Relaxed structures from a DFT study of these cases:
- Mg on In's site with added H near the interface of amorphous HfO2 on amorphous In2O3
- Mg on In's site near the interface of amorphous HfO2 on amorphous In2O3

They can include metastable forms and reference structures, such as a clean host or a free molecule. Learned potentials proposed many of the starting structures, and made any amorphous part.

A periodic cell (HHf40In51MgO158, charge +2), relaxed in r2SCAN:
251
Lattice="11 0 0 0 11 0 0 0 26.2338" pbc="T T T"
O 10.883 9.483 0.008
Hf 7.72 8.137 0.202
Hf 5.602 5.463 0.332
O 9.527 7.144 0.267
O 5.846 9.47 0.255
O 10.993 4.568 0.434
In 1.845 5.656 0.497
O 3.912 6.436 0.535
In 9.823 0.222 0.627
O 1.072 0.813 0.575
O 7.729 0.884 0.746
O 2.719 3.663 0.997
O 2.761 9.615 1.147
In 5.739 0.341 1.391
In 0.764 2.877 1.388
In 4.356 8.286 1.401
O 3.786 1.256 1.594
O 6.51 7.184 1.64
O 8.67 9.351 1.652
O 9.907 1.974 1.889
In 10.714 8.326 1.882
In 7.931 2.865 2.046
O 5.587 4.594 2.115
O 1.474 7.156 2.066
In 2.133 0.139 2.458
O 6.108 2.006 2.653
In 4.195 3.054 2.703
O 1.014 4.79 2.923
O 8.227 4.702 3.108
O 0.215 10.168 3.066
O 5.621 10.154 3.224
O 1.381 1.965 3.279
In 7.494 9.185 3.32
O 4.276 7.483 3.391
In 6.45 5.958 3.463
In 10.137 5.354 3.607
O 10.028 7.465 3.726
In 2.401 6.428 3.796
In 10.295 1.413 3.912
O 8.264 1.992 4.094
O 3.504 4.507 4.174
O 7.154 7.59 4.497
O 2.687 10.553 4.508
In 6.346 0.942 4.573
O 4.346 2.002 4.654
O 10.443 3.427 4.734
In 1.585 3.599 4.669
In 4.256 9.046 4.846
O 7.918 10.432 4.922
In 0.801 9.574 5.037
O 2.253 8.033 5.266
O 6.407 5.037 5.429
In 8.277 3.626 5.455
O 1.302 5.577 5.584
In 8.947 7.533 5.629
O 10.728 0.459 5.692
O 9.259 5.506 5.687
In 4.809 3.714 5.823
In 3.213 0.862 6.136
O 6.697 2.409 6.203
O 5.116 10.688 6.163
O 1.843 2.553 6.444
O 10.383 8.871 6.48
O 4.615 7.913 6.643
In 9.002 10.533 6.659
In 10.784 4.939 7.014
In 2.647 6.725 6.987
In 6.025 6.349 7.174
O 7.611 7.901 7.188
O 4.185 5.186 7.255
O 9.67 3.116 7.424
In 0.334 1.588 7.529
O 4.221 2.324 7.469
O 1.891 10.886 7.618
In 6.024 1.359 7.849
In 5.734 9.316 7.9
O 7.418 10.761 8.066
O 1.577 5.018 8.155
O 10.132 0.105 8.395
O 10.081 6.401 8.39
In 2.986 3.606 8.539
O 7.306 5.152 8.597
O 1.681 7.684 8.566
In 0.396 9.3 8.584
O 4.73 10.947 9.002
In 8.241 7.199 9.114
O 5.966 7.621 9.115
In 8.69 3.5 9.309
O 1.52 2.161 9.369
In 2.686 0.336 9.598
O 6.643 2.397 9.578
O 9.585 8.848 9.684
In 0.766 6.062 9.751
O 10.435 4.4 9.991
In 8.646 10.813 9.979
O 4.048 4.163 10.204
In 6.033 4.502 10.164
O 1.37 9.978 10.45
O 9.35 1.837 10.615
In 5.629 0.821 10.819
O 6.759 10.049 10.867
In 0.364 2.887 11.069
Mg 5.767 7.881 11.081
O 3.607 7.442 11.231
O 7.882 7.381 11.219
O 3.649 1.057 11.343
O 7.832 4.294 11.285
O 1.67 4.749 11.511
O 0.476 7.163 11.465
O 5.729 5.933 11.716
In 9.704 8.282 11.805
In 2.014 8.595 11.869
In 3.669 5.433 11.954
O 9.111 10.321 12.035
In 8.308 2.624 12.415
O 6.732 1.242 12.494
O 1.008 1.629 12.729
In 7.664 5.888 12.717
O 10.242 3.686 12.84
H 4.851 9.34 12.838
In 3.094 2.19 13
In 0.232 5.518 12.957
O 4.42 3.721 13.118
O 5.66 8.846 13.088
In 7.273 10.311 13.171
In 10.565 0.031 13.281
O 0.233 9.064 13.299
O 9.505 6.792 13.39
O 3.16 9.098 13.558
O 9.287 1.574 13.993
O 7.188 3.487 14.152
O 1.552 4.004 14.239
O 3.959 6.1 14.202
O 3.677 0.989 14.587
Hf 0.126 2.674 14.605
O 6.717 6.017 14.552
O 8.694 9.283 14.622
O 0.789 6.49 14.738
Hf 5.386 4.331 14.804
Hf 4.43 8.072 14.877
In 2.245 10.443 14.857
O 6.902 0.368 15.113
O 0.518 0.573 15.126
Hf 10.431 8.045 15.106
Hf 2.4 5.497 15.535
Hf 7.944 2.219 15.597
O 9.673 3.651 15.628
O 1.2 8.845 15.737
O 6.17 8.404 15.758
O 3.578 3.86 15.928
O 3.84 9.752 16.126
Hf 4.931 0.658 16.201
O 5.897 2.611 16.248
O 9.231 6.528 16.245
Hf 7.173 6.83 16.429
O 3.312 7.191 16.391
Hf 8.074 10.085 16.443
O 9.144 0.834 16.571
O 0.882 2.481 16.602
O 5.705 5.369 16.692
O 10.019 9.33 16.845
Hf 9.403 4.743 17.288
Hf 0.084 0.807 17.407
O 1.717 5.071 17.38
Hf 2.229 8.542 17.448
O 6.251 10.715 17.442
O 8.039 3.24 17.457
O 3.646 1.188 17.616
Hf 2.566 3.143 17.665
O 7.801 8.383 17.717
O 1.486 10.432 17.89
Hf 6.246 4.001 18.002
O 7.657 5.628 18.229
O 0.633 7.5 18.156
O 4.401 3.461 18.553
O 10.6 4.461 18.803
Hf 9.891 8.634 18.796
O 8.489 10.379 18.797
O 1.493 1.698 18.95
O 10.075 1.571 19.04
Hf 6.569 9.687 19.108
O 3.162 9.073 19.223
Hf 2.923 0.177 19.385
Hf 1.199 5.834 19.392
O 5.84 7.854 19.372
O 2.133 3.91 19.65
O 3.135 6.306 19.555
O 9.058 7.205 19.889
O 4.974 10.748 19.887
Hf 0.234 2.937 20.147
O 6.144 4.472 20.074
Hf 7.149 6.405 20.212
O 10.498 9.888 20.239
Hf 8.942 0.593 20.428
Hf 4.099 3.676 20.529
Hf 4.033 7.68 20.515
O 7.213 1.796 20.59
O 0.52 7.404 20.681
O 3.669 1.711 20.781
O 7.194 10.236 21.045
O 0.285 4.904 21.203
O 1.924 10.762 21.21
O 9.583 2.482 21.349
O 8.437 5.133 21.28
Hf 5.63 0.778 21.53
O 5.486 6.648 21.502
Hf 0.849 9.101 21.729
Hf 7.464 3.485 21.831
Hf 9.903 6.528 21.845
O 1.093 2.466 22.002
O 3.203 4.724 21.99
O 7.81 7.585 21.99
O 2.796 8.071 22.049
O 5.381 2.852 22.144
O 9.337 0.114 22.371
O 10.021 8.519 22.641
O 4.263 10.923 22.724
Hf 2.474 1.058 22.828
Hf 8.053 9.553 22.878
Hf 1.327 4.433 23.03
O 6.472 4.777 23.198
O 0.661 6.45 23.229
Hf 10.238 1.777 23.292
Hf 6.495 6.797 23.376
O 6.793 0.318 23.511
O 8.221 2.777 23.52
Hf 4.457 4.389 23.616
O 6.169 8.827 23.634
O 0.82 0.589 23.833
O 3.004 2.815 23.818
O 1.167 9.032 23.82
O 9.221 6.272 23.897
O 10.77 3.643 24.027
O 4.569 6.428 23.96
Hf 2.643 7.312 23.999
O 2.507 5.221 24.527
Hf 5.042 10.302 24.527
Hf 10.482 7.866 24.681
O 8.593 9.006 24.795
O 3.149 0.415 24.875
O 3.539 8.903 24.925
O 9.363 1.111 25.024
Hf 7.44 1.769 25.102
In 9.41 4.744 25.334
O 6.9 6.55 25.415
O 4.991 3.872 25.511
O 5.495 1.122 25.58
O 1.295 7.372 25.614
Hf 1.794 10.071 25.562
In 3.561 2.23 25.875
O 7.839 3.608 26.2

A periodic cell (HHf40In51MgO158, charge +3, net moment 1 μB), relaxed in r2SCAN:
251
Lattice="11 0 0 0 11 0 0 0 26.2338" pbc="T T T"
O 10.87 9.482 0.02
Hf 7.712 8.127 0.212
Hf 5.589 5.464 0.32
O 9.517 7.164 0.307
O 5.837 9.479 0.277
O 10.953 4.54 0.468
In 1.829 5.598 0.498
In 9.783 0.204 0.615
O 1.074 0.79 0.559
O 3.877 6.404 0.567
O 7.722 0.873 0.723
O 2.702 3.632 0.989
O 2.69 9.568 1.196
In 0.747 2.8 1.27
In 4.342 8.285 1.339
In 5.756 0.352 1.4
O 3.8 1.246 1.602
O 6.489 7.181 1.628
O 8.645 9.376 1.672
O 9.896 1.952 1.874
In 10.668 8.388 1.894
In 7.947 2.904 2.041
O 5.614 4.597 2.106
O 1.482 7.22 2.074
In 2.138 0.169 2.463
O 6.14 2.025 2.641
In 4.222 3.061 2.693
O 1.11 5.082 2.865
O 8.273 4.756 3.07
O 0.221 10.216 3.082
O 1.392 2.055 3.222
O 5.647 10.227 3.281
In 6.503 5.97 3.438
O 4.29 7.563 3.36
In 7.497 9.242 3.356
In 10.167 5.407 3.586
O 10.042 7.514 3.724
In 2.495 6.499 3.833
In 10.321 1.474 3.901
O 8.296 2.062 4.111
O 3.55 4.541 4.159
O 7.164 7.615 4.492
O 2.71 10.631 4.51
In 6.399 1.014 4.59
In 1.627 3.676 4.621
O 4.409 2.047 4.657
O 10.503 3.516 4.655
In 4.282 9.127 4.811
O 7.925 10.465 4.988
In 0.825 9.643 5.051
O 2.279 8.107 5.255
O 6.473 5.066 5.418
In 8.347 3.673 5.499
O 1.364 5.624 5.594
In 8.966 7.588 5.602
O 10.73 0.517 5.686
O 9.329 5.572 5.719
In 4.861 3.763 5.821
In 3.263 0.928 6.137
O 6.764 2.442 6.246
O 5.16 10.746 6.202
O 1.889 2.623 6.4
O 10.407 8.91 6.489
O 4.652 7.969 6.583
In 9.014 10.563 6.71
In 10.859 5.013 7.042
In 2.712 6.779 6.966
In 6.063 6.424 7.133
O 4.243 5.248 7.236
O 7.661 7.963 7.188
O 9.693 3.215 7.419
In 0.369 1.684 7.473
O 4.272 2.378 7.458
O 1.95 10.95 7.595
In 6.089 1.448 7.92
In 5.713 9.416 7.857
O 1.638 5.063 8.164
O 7.485 10.819 8.258
O 10.23 0.186 8.351
In 3.02 3.626 8.525
O 1.693 7.715 8.495
In 0.458 9.342 8.538
O 7.297 5.273 8.61
O 10.102 6.332 8.579
O 4.785 0.069 9.06
In 8.201 7.304 9.137
O 5.921 7.768 9.083
O 1.483 2.235 9.325
In 8.694 3.663 9.328
In 2.667 0.418 9.594
O 6.667 2.514 9.618
O 9.622 8.941 9.627
In 1.036 6.118 9.827
In 8.907 0.009 9.981
O 10.442 4.577 9.984
O 4.042 4.188 10.194
In 6.024 4.572 10.174
O 1.389 10.007 10.391
O 9.428 1.99 10.584
In 5.455 0.979 10.903
Mg 5.291 7.847 10.945
In 0.382 2.913 11.085
O 3.306 7.281 11.101
O 7.836 7.548 11.171
O 3.495 1.302 11.325
O 7.811 4.414 11.342
O 1.625 4.715 11.536
O 0.416 7.155 11.474
O 5.63 6.022 11.647
O 5.365 9.842 11.577
In 9.695 8.3 11.758
In 1.951 8.624 11.847
In 3.63 5.377 11.999
O 8.921 10.263 11.969
O 6.997 1.04 12.165
H 4.628 9.811 12.222
In 8.279 2.703 12.425
In 7.478 6.158 12.7
O 0.913 1.59 12.763
O 10.225 3.687 12.846
In 0.12 5.54 12.93
In 2.945 2.29 13.111
O 4.459 3.676 13.113
O 0.274 9.098 13.244
In 7.097 10.185 13.206
O 9.437 6.875 13.401
O 6.058 8.354 13.448
O 3.27 9.123 13.431
In 10.268 10.874 13.517
O 9.238 1.583 13.997
O 3.874 6.096 14.126
O 7.11 3.256 14.165
O 1.605 3.9 14.204
O 3.659 0.954 14.557
Hf 0.11 2.622 14.578
O 6.689 5.838 14.584
O 8.86 9.408 14.598
Hf 4.417 8.036 14.746
In 2.208 10.408 14.722
Hf 5.408 4.189 14.831
O 0.735 6.375 14.758
O 6.868 0.274 15.075
Hf 10.42 7.958 15.147
O 0.493 0.535 15.168
Hf 2.409 5.445 15.516
Hf 7.935 2.116 15.638
O 9.638 3.565 15.639
O 6.261 8.38 15.609
O 1.194 8.83 15.683
O 3.577 3.797 15.918
O 3.824 9.693 16.062
Hf 4.899 0.596 16.195
O 9.165 6.422 16.22
O 5.882 2.519 16.291
O 3.35 7.134 16.349
Hf 7.142 6.709 16.436
Hf 8.063 9.973 16.471
O 9.155 0.708 16.585
O 0.892 2.479 16.592
O 5.686 5.266 16.733
O 9.897 9.013 16.91
Hf 9.383 4.665 17.291
Hf 0.101 0.817 17.413
O 1.773 5.029 17.386
Hf 2.299 8.544 17.36
O 6.271 10.737 17.45
O 8.035 3.155 17.492
O 3.582 1.088 17.593
O 7.464 8.328 17.64
Hf 2.576 3.095 17.662
Hf 6.25 3.918 18.047
O 1.34 10.325 17.98
O 0.757 7.432 18.1
O 7.657 5.563 18.251
O 4.409 3.346 18.572
O 10.622 4.438 18.781
O 8.538 10.219 18.812
Hf 10.141 8.604 18.939
O 10.05 1.559 19.027
O 1.484 1.659 18.951
Hf 6.566 9.654 19.107
O 3.184 9.026 19.183
Hf 1.245 5.797 19.349
Hf 2.907 0.13 19.404
O 5.813 7.853 19.474
O 2.134 3.866 19.646
O 3.178 6.217 19.621
O 9.03 7.258 19.853
O 4.96 10.736 19.882
Hf 0.224 2.92 20.137
O 6.124 4.46 20.091
Hf 7.138 6.399 20.216
Hf 8.942 0.548 20.421
O 10.535 9.963 20.356
Hf 4.087 3.661 20.534
Hf 4.022 7.651 20.544
O 7.21 1.785 20.583
O 0.462 7.488 20.579
O 3.653 1.685 20.8
O 7.188 10.229 21.045
O 0.29 4.926 21.173
O 1.963 10.718 21.235
O 9.585 2.463 21.34
O 8.441 5.132 21.272
Hf 5.623 0.767 21.514
O 5.469 6.603 21.539
Hf 7.464 3.475 21.824
Hf 9.897 6.537 21.836
Hf 0.87 9.098 21.796
O 1.093 2.463 21.996
O 3.195 4.7 22.007
O 7.811 7.564 21.998
O 5.38 2.84 22.143
O 2.778 8.049 22.08
O 9.29 0.124 22.39
O 10.016 8.515 22.664
O 4.272 10.912 22.735
Hf 2.487 1.056 22.824
Hf 8.04 9.546 22.889
Hf 1.319 4.441 23.005
O 6.48 4.757 23.214
O 0.67 6.468 23.178
Hf 10.244 1.765 23.276
Hf 6.484 6.78 23.379
O 6.794 0.299 23.533
O 8.231 2.779 23.516
Hf 4.46 4.368 23.617
O 6.159 8.811 23.643
O 0.819 0.555 23.796
O 3.023 2.791 23.829
O 9.244 6.254 23.908
O 1.168 9.003 23.873
O 10.784 3.63 24.027
O 4.566 6.401 24.009
Hf 2.634 7.284 24.038
O 2.482 5.199 24.528
Hf 5.041 10.296 24.53
Hf 10.469 7.846 24.702
O 8.585 9 24.809
O 3.145 0.39 24.884
O 9.377 1.13 25.026
O 3.539 8.875 24.985
Hf 7.438 1.758 25.087
In 9.401 4.694 25.308
O 6.905 6.545 25.419
O 4.987 3.861 25.52
O 5.491 1.116 25.581
O 1.265 7.311 25.637
Hf 1.79 10.063 25.578
In 3.581 2.213 25.87
O 7.829 3.599 26.196

A periodic cell (HHf40In51MgO158, charge +4), relaxed in r2SCAN:
251
Lattice="11 0 0 0 11 0 0 0 26.2338" pbc="T T T"
O 10.879 9.484 0.011
Hf 7.711 8.129 0.223
Hf 5.611 5.461 0.329
O 9.516 7.158 0.29
O 5.832 9.471 0.275
O 10.961 4.553 0.47
In 1.836 5.612 0.507
O 3.897 6.408 0.527
In 9.791 0.209 0.631
O 1.071 0.811 0.562
O 7.722 0.883 0.738
O 2.709 3.646 0.996
O 2.713 9.612 1.165
In 0.753 2.835 1.327
In 4.317 8.279 1.334
In 5.748 0.344 1.404
O 3.799 1.259 1.602
O 6.506 7.161 1.624
O 8.664 9.371 1.666
O 9.899 1.961 1.886
In 10.713 8.356 1.884
In 7.938 2.886 2.042
O 1.482 7.176 2.039
O 5.602 4.592 2.112
In 2.141 0.166 2.463
O 6.13 2.013 2.655
In 4.216 3.062 2.706
O 1.058 4.911 2.918
O 8.24 4.722 3.104
O 0.227 10.2 3.07
O 1.388 2.016 3.251
O 4.283 7.524 3.344
In 7.511 9.233 3.348
O 5.648 10.207 3.281
In 6.465 5.974 3.449
In 10.141 5.39 3.578
O 10.049 7.499 3.721
In 2.439 6.476 3.789
In 10.314 1.452 3.907
O 8.286 2.032 4.11
O 3.535 4.533 4.17
O 7.167 7.61 4.486
O 2.723 10.603 4.506
In 6.384 0.991 4.594
In 1.612 3.652 4.638
O 4.396 2.032 4.668
O 10.476 3.481 4.71
In 4.278 9.087 4.794
In 0.83 9.623 5.033
O 7.928 10.455 4.982
O 2.272 8.079 5.243
O 6.433 5.063 5.426
In 8.303 3.669 5.463
O 1.345 5.621 5.585
In 8.969 7.584 5.606
O 10.751 0.504 5.686
O 9.279 5.558 5.679
In 4.834 3.745 5.836
In 3.262 0.903 6.137
O 6.744 2.439 6.242
O 5.173 10.742 6.21
O 1.905 2.61 6.409
O 10.416 8.908 6.482
O 4.643 7.947 6.572
In 9.031 10.566 6.69
In 10.812 5.015 6.993
In 2.691 6.756 6.957
In 6.052 6.405 7.132
O 7.639 7.99 7.167
O 4.218 5.226 7.262
O 9.697 3.199 7.437
In 0.377 1.686 7.474
O 4.259 2.347 7.492
O 1.964 10.929 7.598
In 5.763 9.386 7.808
In 6.084 1.424 7.914
O 1.583 5.033 8.151
O 7.503 10.819 8.245
O 10.25 0.171 8.339
O 10.075 6.406 8.441
In 3.005 3.636 8.527
O 1.703 7.689 8.529
In 0.463 9.325 8.518
O 7.301 5.253 8.614
O 5.94 7.736 9.046
O 4.816 0.007 9.097
In 8.232 7.293 9.1
O 1.504 2.213 9.336
In 8.707 3.64 9.319
In 2.688 0.405 9.583
O 6.666 2.494 9.617
O 9.625 8.938 9.643
In 0.825 6.085 9.751
In 8.925 10.998 9.948
O 10.435 4.487 10.085
O 4.042 4.178 10.206
In 6.022 4.55 10.162
O 1.38 10.012 10.38
O 9.413 1.955 10.604
In 5.486 0.943 10.895
Mg 5.396 7.84 10.898
In 0.388 2.884 11.088
O 3.417 7.366 11.125
O 7.801 7.539 11.169
O 3.524 1.238 11.35
O 7.801 4.398 11.341
O 1.633 4.721 11.543
O 0.418 7.153 11.451
O 5.637 6.023 11.662
O 5.542 9.765 11.722
In 9.675 8.303 11.754
In 1.946 8.621 11.809
In 3.615 5.402 11.961
O 8.929 10.292 11.958
O 6.941 1.134 12.234
H 4.742 9.764 12.285
In 8.31 2.707 12.433
In 7.525 6.078 12.678
O 0.915 1.569 12.765
O 10.231 3.684 12.885
In 0.134 5.537 12.913
In 2.967 2.289 13.093
O 4.449 3.716 13.126
O 0.26 9.076 13.228
In 7.183 10.312 13.232
O 9.428 6.865 13.381
O 3.236 9.128 13.433
In 10.338 10.904 13.457
O 6.139 8.495 13.859
O 9.243 1.566 14.007
O 3.727 6.169 14.07
O 7.161 3.319 14.193
O 1.617 3.877 14.204
O 6.599 5.9 14.533
O 3.678 0.964 14.559
Hf 0.115 2.619 14.596
O 8.882 9.45 14.595
In 2.219 10.443 14.75
Hf 5.417 4.175 14.836
O 0.697 6.359 14.768
Hf 4.262 8.024 14.766
O 6.901 0.307 15.104
Hf 10.425 7.975 15.127
O 0.498 0.537 15.174
O 6.321 8.434 15.342
Hf 2.371 5.421 15.514
Hf 7.955 2.138 15.653
O 9.656 3.558 15.669
O 1.207 8.834 15.678
O 3.583 3.812 15.922
O 3.828 9.682 16.079
Hf 4.909 0.625 16.214
O 9.138 6.397 16.185
O 5.887 2.534 16.28
Hf 7.153 6.692 16.396
O 3.334 7.117 16.372
Hf 8.103 10.018 16.482
O 9.189 0.738 16.611
O 0.917 2.485 16.593
O 5.696 5.264 16.71
O 9.857 8.94 16.912
Hf 9.384 4.672 17.31
Hf 0.12 0.843 17.438
O 1.756 5.024 17.39
Hf 2.284 8.546 17.392
O 8.036 3.163 17.51
O 7.244 8.371 17.465
O 6.292 10.813 17.46
O 3.567 1.085 17.591
Hf 2.583 3.106 17.68
O 1.298 10.304 18.008
Hf 6.254 3.932 18.054
O 0.763 7.422 18.101
O 7.65 5.589 18.226
O 4.42 3.341 18.574
O 10.62 4.443 18.797
O 8.535 10.169 18.785
O 10.053 1.561 19.039
O 1.49 1.667 18.96
Hf 10.176 8.616 18.958
Hf 6.545 9.672 19.092
O 3.198 9.045 19.18
Hf 2.913 0.141 19.429
Hf 1.25 5.796 19.363
O 5.828 7.87 19.481
O 3.177 6.246 19.603
O 2.144 3.874 19.651
O 9 7.298 19.808
O 4.966 10.75 19.888
O 6.131 4.47 20.085
Hf 0.223 2.926 20.155
Hf 7.137 6.411 20.225
Hf 8.941 0.544 20.426
O 10.527 9.985 20.375
Hf 4.101 3.66 20.543
Hf 4.03 7.66 20.548
O 7.214 1.793 20.583
O 0.445 7.501 20.573
O 3.651 1.69 20.809
O 7.201 10.233 21.027
O 0.299 4.932 21.18
O 8.459 5.136 21.25
O 1.959 10.727 21.238
O 9.584 2.464 21.347
Hf 5.64 0.772 21.535
O 5.468 6.609 21.531
Hf 7.478 3.482 21.825
Hf 9.895 6.542 21.845
Hf 0.868 9.109 21.807
O 1.094 2.468 22.001
O 3.202 4.708 21.997
O 7.816 7.558 21.995
O 5.388 2.845 22.142
O 2.772 8.06 22.068
O 9.283 0.135 22.395
O 10.011 8.523 22.662
O 4.267 10.915 22.731
Hf 2.494 1.07 22.831
Hf 8.037 9.553 22.887
Hf 1.33 4.438 23.015
O 6.486 4.773 23.197
O 0.687 6.481 23.16
Hf 10.239 1.772 23.292
Hf 6.48 6.794 23.383
O 6.784 0.312 23.513
O 8.23 2.783 23.52
Hf 4.466 4.384 23.616
O 6.152 8.826 23.621
O 0.824 0.563 23.809
O 3.017 2.813 23.824
O 9.262 6.258 23.898
O 1.163 9.017 23.872
O 10.782 3.642 24.027
O 4.562 6.42 23.982
Hf 2.636 7.298 24.031
O 2.49 5.211 24.525
Hf 5.038 10.303 24.532
Hf 10.457 7.87 24.703
O 8.573 9.003 24.804
O 3.154 0.421 24.876
O 9.37 1.125 25.033
O 3.526 8.895 24.972
Hf 7.438 1.772 25.099
In 9.409 4.717 25.325
O 6.909 6.55 25.408
O 5 3.866 25.509
O 5.498 1.115 25.584
O 1.248 7.292 25.613
Hf 1.783 10.107 25.565
In 3.585 2.234 25.876
O 7.83 3.61 26.2

A periodic cell (HHf40In51MgO158, charge +2), relaxed in r2SCAN:
251
Lattice="11 0 0 0 11 0 0 0 26.2338" pbc="T T T"
O 10.881 9.504 0.023
Hf 7.713 8.164 0.214
Hf 5.595 5.496 0.338
O 9.519 7.159 0.264
O 5.849 9.494 0.254
O 10.997 4.581 0.423
In 1.837 5.682 0.518
O 3.903 6.471 0.529
In 9.822 0.249 0.623
O 1.07 0.832 0.58
O 7.729 0.903 0.738
O 2.716 3.689 1.003
O 2.77 9.636 1.163
In 5.738 0.365 1.392
In 0.76 2.902 1.406
In 4.367 8.308 1.425
O 3.78 1.278 1.596
O 6.496 7.209 1.645
O 8.668 9.365 1.662
O 9.902 1.993 1.893
In 10.709 8.349 1.904
In 7.928 2.89 2.048
O 5.569 4.624 2.118
O 1.465 7.179 2.082
In 2.132 0.161 2.472
O 6.102 2.032 2.646
In 4.186 3.078 2.707
O 0.993 4.789 2.92
O 8.223 4.737 3.073
O 0.214 10.185 3.08
O 5.623 10.165 3.21
O 1.37 1.977 3.289
In 7.497 9.2 3.333
O 4.264 7.498 3.403
In 6.453 5.971 3.471
In 10.124 5.364 3.618
O 10.011 7.478 3.736
In 2.382 6.447 3.808
In 10.278 1.425 3.915
O 8.25 2.017 4.091
O 3.484 4.527 4.18
O 7.147 7.604 4.507
O 2.691 10.562 4.502
In 6.336 0.957 4.566
O 4.333 2.021 4.645
O 10.429 3.436 4.743
In 1.57 3.612 4.678
In 4.252 9.055 4.858
O 7.922 10.456 4.923
In 0.806 9.605 5.06
O 2.24 8.047 5.287
O 6.394 5.047 5.432
In 8.272 3.619 5.489
O 1.272 5.593 5.58
In 8.945 7.54 5.643
O 10.708 0.468 5.692
O 9.233 5.511 5.683
In 4.793 3.731 5.825
In 3.207 0.875 6.128
O 5.12 10.705 6.141
O 6.675 2.419 6.194
O 1.822 2.559 6.449
O 10.389 8.875 6.494
O 4.608 7.928 6.647
In 8.991 10.535 6.672
In 10.75 4.938 7.02
In 2.615 6.723 6.995
In 6.006 6.364 7.173
O 7.599 7.92 7.192
O 4.164 5.199 7.259
O 9.627 3.112 7.418
In 0.311 1.581 7.529
O 4.205 2.335 7.459
O 1.878 10.872 7.57
In 6.009 1.362 7.833
In 5.739 9.324 7.901
O 1.544 5.013 8.149
O 7.41 10.774 8.071
O 10.127 0.09 8.399
O 10.09 6.448 8.352
In 2.945 3.592 8.529
O 7.293 5.157 8.585
In 0.374 9.238 8.572
O 1.771 7.671 8.658
O 4.708 10.948 8.96
In 8.247 7.18 9.092
O 5.926 7.628 9.12
In 8.653 3.479 9.325
O 1.488 2.146 9.358
In 2.666 0.327 9.549
O 6.615 2.413 9.555
O 9.567 8.85 9.698
In 0.691 6.019 9.759
O 10.409 4.336 10.003
In 8.644 10.804 10.001
In 5.997 4.534 10.141
H 3.207 7.509 10.102
O 4.011 4.157 10.189
O 1.333 9.989 10.387
O 9.3 1.814 10.629
In 5.606 0.827 10.78
O 6.7 10.028 10.812
O 3.451 7.526 11.049
In 0.333 2.826 11.095
Mg 5.856 7.98 11.102
O 7.879 7.33 11.177
O 3.629 1.063 11.278
O 7.758 4.274 11.317
O 1.642 4.787 11.507
O 0.412 7.16 11.465
O 5.637 5.991 11.642
In 9.635 8.271 11.819
In 3.637 5.395 11.948
In 1.85 8.68 11.885
O 8.99 10.288 12.087
In 8.26 2.598 12.425
O 6.663 1.237 12.489
In 7.553 5.904 12.698
O 1.056 1.677 12.775
In 3.114 2.168 12.946
O 10.205 3.671 12.853
In 0.188 5.51 12.96
O 4.439 3.701 13.124
O 5.758 8.642 13.086
In 7.063 10.262 13.113
O 0.173 9.021 13.318
O 9.43 6.773 13.412
O 3.063 9.078 13.499
In 10.19 10.806 13.687
O 9.252 1.603 14.028
O 3.798 6.174 14.021
O 7.21 3.453 14.218
O 1.514 4.069 14.238
Hf 0.155 2.663 14.549
O 6.544 6 14.518
O 3.68 0.994 14.567
Hf 4.48 8.083 14.598
O 8.786 9.355 14.646
Hf 5.395 4.222 14.824
O 0.738 6.471 14.785
In 2.215 10.467 14.766
O 6.898 0.321 15.118
O 0.499 0.573 15.166
Hf 10.38 7.935 15.152
Hf 2.409 5.521 15.502
Hf 7.953 2.17 15.639
O 9.689 3.574 15.686
O 6.216 8.429 15.661
O 1.101 8.922 15.756
O 3.578 3.863 15.903
O 3.825 9.749 16.044
Hf 4.918 0.621 16.186
O 9.107 6.434 16.185
O 5.887 2.569 16.261
O 3.354 7.208 16.286
Hf 7.088 6.772 16.392
Hf 8.035 10.03 16.474
O 9.178 0.733 16.588
O 0.956 2.499 16.568
O 5.687 5.297 16.706
O 9.872 8.999 16.939
Hf 9.369 4.709 17.291
Hf 2.336 8.586 17.338
Hf 0.123 0.884 17.427
O 1.79 5.084 17.385
O 8.033 3.188 17.504
O 6.264 10.766 17.483
O 3.61 1.13 17.6
Hf 2.592 3.159 17.648
O 7.535 8.373 17.645
Hf 6.255 3.967 18.043
O 1.339 10.377 17.99
O 0.784 7.484 18.107
O 7.634 5.615 18.243
O 4.421 3.395 18.567
O 10.628 4.493 18.769
O 8.548 10.271 18.825
O 10.06 1.618 19.029
O 1.497 1.72 18.952
Hf 10.179 8.65 18.968
Hf 6.58 9.705 19.137
O 3.2 9.083 19.156
Hf 1.257 5.85 19.343
Hf 2.921 0.185 19.399
O 5.828 7.889 19.417
O 2.148 3.923 19.64
O 3.188 6.287 19.608
O 9.038 7.307 19.842
O 4.967 10.751 19.921
Hf 0.236 2.981 20.14
O 6.127 4.502 20.092
Hf 7.149 6.44 20.208
Hf 8.952 0.605 20.428
O 10.545 10.029 20.371
Hf 4.096 3.697 20.535
Hf 4.031 7.721 20.525
O 7.212 1.83 20.581
O 0.462 7.551 20.577
O 3.668 1.729 20.791
O 7.203 10.278 21.057
O 0.302 4.982 21.165
O 1.975 10.771 21.23
O 9.589 2.52 21.34
O 8.453 5.176 21.256
Hf 5.636 0.81 21.544
O 5.488 6.689 21.511
Hf 7.469 3.521 21.82
Hf 9.9 6.586 21.84
Hf 0.88 9.159 21.804
O 1.103 2.523 21.99
O 3.204 4.745 21.995
O 7.822 7.612 21.989
O 5.384 2.88 22.15
O 2.78 8.101 22.056
O 9.289 0.182 22.394
O 10.019 8.57 22.662
O 4.268 10.964 22.743
Hf 2.485 1.106 22.833
Hf 8.051 9.597 22.896
Hf 1.322 4.49 23.009
O 6.476 4.816 23.181
O 0.671 6.521 23.172
Hf 10.236 1.826 23.288
Hf 6.497 6.833 23.38
O 6.79 0.347 23.526
O 8.211 2.811 23.511
Hf 4.46 4.419 23.617
O 6.166 8.861 23.628
O 0.809 0.617 23.783
O 3.015 2.846 23.83
O 9.236 6.306 23.887
O 1.174 9.066 23.864
O 10.761 3.703 24.002
O 4.57 6.458 23.963
Hf 2.643 7.339 24.023
O 2.495 5.255 24.516
Hf 5.039 10.332 24.539
Hf 10.476 7.901 24.698
O 8.587 9.042 24.811
O 3.135 0.444 24.882
O 3.544 8.931 24.939
O 9.374 1.17 25.031
Hf 7.44 1.805 25.104
In 9.406 4.785 25.342
O 6.901 6.576 25.416
O 4.992 3.906 25.511
O 5.491 1.155 25.586
O 1.282 7.376 25.616
Hf 1.806 10.097 25.603
In 3.562 2.26 25.882
O 7.836 3.639 26.198
